Relaxed point defects in Hg9Cd9Zn2Te4S16 (P2)

Each is one defect in a periodic cell, named by the atoms that it adds and removes. Nearby atoms may have rearranged, and its site needn't be the most stable one. Unless it was free, the lattice is the bulk crystal's, which may come from another functional.

One Cd vacancy (Cd17Hg18S32Te8Zn4), relaxed in r2SCAN+rVV10:
79
Lattice="0 -11.9012 0 -13.2439 0 -0.0004 -13.2212 -11.9012 -13.2763" pbc="T T T"
Cd -19.9 -12.029 -13.144
S -21.651 -22.194 -12.585
Te -15.683 -19.064 -12.639
Te -15.35 -13.462 -12.579
Hg -16.993 -21.379 -12.014
S -21.094 -17.081 -12.004
Hg -17.387 -15.288 -12.007
Hg -23.54 -11.743 -11.732
S -19.802 -18.6 -11.342
Hg -23.458 -17.664 -11.328
S -19.292 -13.513 -11.216
Te -12.647 -10.355 -11.241
Te -12.614 -16.4 -11.1
Cd -21.234 -20.671 -10.578
Cd -21.143 -15.025 -10.331
Hg -14.698 -11.996 -10.299
Hg -14.825 -17.94 -10.213
S -9.829 -13.402 -9.794
S -16.7 -16.229 -9.715
S -16.686 -10.378 -9.708
S -9.929 -19.438 -9.513
Cd -18.637 -12.015 -9.283
Cd -18.684 -17.753 -9.176
Hg -11.985 -14.586 -9.104
Hg -12.04 -8.908 -8.99
S -20.533 -10.404 -8.7
S -20.595 -16.375 -8.273
S -14.124 -13.441 -8.304
S -14.128 -7.547 -8.335
Zn -16.007 -8.909 -7.963
Zn -16.006 -14.86 -7.928
Cd -9.236 -11.837 -7.867
Cd -9.324 -17.841 -7.635
S -17.848 -7.531 -7.45
S -17.826 -13.475 -7.35
S -11.238 -16.231 -7.173
S -11.167 -10.375 -7.05
Cd -19.867 -8.933 -6.736
Cd -13.245 -17.702 -6.644
Cd -6.575 -14.805 -6.461
Cd -13.224 -11.791 -6.544
S -15.307 -16.277 -6.205
S -15.277 -10.29 -6.205
S -8.669 -13.442 -5.935
S -8.613 -7.608 -5.855
Zn -10.526 -14.841 -5.461
Cd -17.15 -11.855 -5.502
Cd -17.199 -5.944 -5.537
Zn -10.481 -8.938 -5.317
S -12.28 -7.451 -4.913
S -12.295 -13.425 -4.792
S -5.908 -10.456 -4.824
S -5.86 -4.499 -4.635
Hg -14.32 -8.819 -4.298
Hg -14.33 -14.805 -4.23
Cd -7.927 -11.798 -4.138
Cd -7.732 -6.13 -3.959
S -9.797 -4.501 -3.806
S -16.447 -13.363 -3.603
S -16.607 -7.575 -3.637
S -9.864 -10.316 -3.506
Cd -5.371 -9.01 -2.816
Hg -11.753 -5.958 -2.839
Cd -5.088 -2.889 -2.777
Hg -11.646 -12.031 -2.66
Hg -8.877 -2.877 -2.278
S -7.033 -13.186 -2.151
Te -14.186 -4.755 -2.217
Te -13.809 -10.355 -2.069
S -7.02 -7.371 -1.925
Hg -3.787 -5.991 -1.826
Hg -8.936 -8.94 -1.57
Hg -2.797 -11.93 -1.546
S -4.802 -10.513 -0.766
S -5.211 -4.383 -0.753
Te -10.822 -1.738 -0.56
Te -10.91 -7.232 -0.537
Hg -13.225 -3.113 -0.25
Hg -0.089 -8.399 -0.034
